Relaxed structures: P-31c Ti3O(0001) on F-43m BN(111)B

1 cell of Ti3O(0001) on 4 of BN(111)B, with [2-1-10] along [10-1]; the film is strained by −0.4% and −0.4% in the plane and +0.3% along its normal. The learned potential PET-MAD placed the film on the substrate, for up to three pairs of terminations. DFT then relaxed up to 6 Å on each side of the interface, with the rest of the substrate held and the rest of the film rigid, and the same atoms of each slab alone.

The strained slab of P-31c Ti3O(0001) alone (6 O and 18 Ti atoms), relaxed in r2SCAN+rVV10:
24
Lattice="5.1061 0 0 -2.5531 4.422 0 0 0 25.92" pbc="T T F"
Ti 2.076 0.671 6.629
Ti -0.46 2.138 6.63
Ti 2.09 3.636 6.643
Ti 3.753 0.678 8.812
Ti 1.254 2.178 8.811
Ti -1.295 3.592 8.811
O 2.938 2.152 10.08
O 0.388 3.624 10.082
Ti 2.116 0.674 11.338
Ti -0.478 2.176 11.339
Ti 2.075 3.604 11.338
Ti 3.805 0.702 13.555
Ti 1.252 2.124 13.556
Ti -1.347 3.627 13.557
O 0.386 0.676 14.813
O 2.937 2.15 14.821
Ti 2.077 0.69 16.056
Ti -0.475 2.127 16.054
Ti 2.109 3.625 16.052
Ti 3.717 0.679 18.322
Ti 1.267 2.213 18.319
Ti -1.284 3.566 18.316
O 2.934 2.151 19.269
O 0.381 3.624 19.271
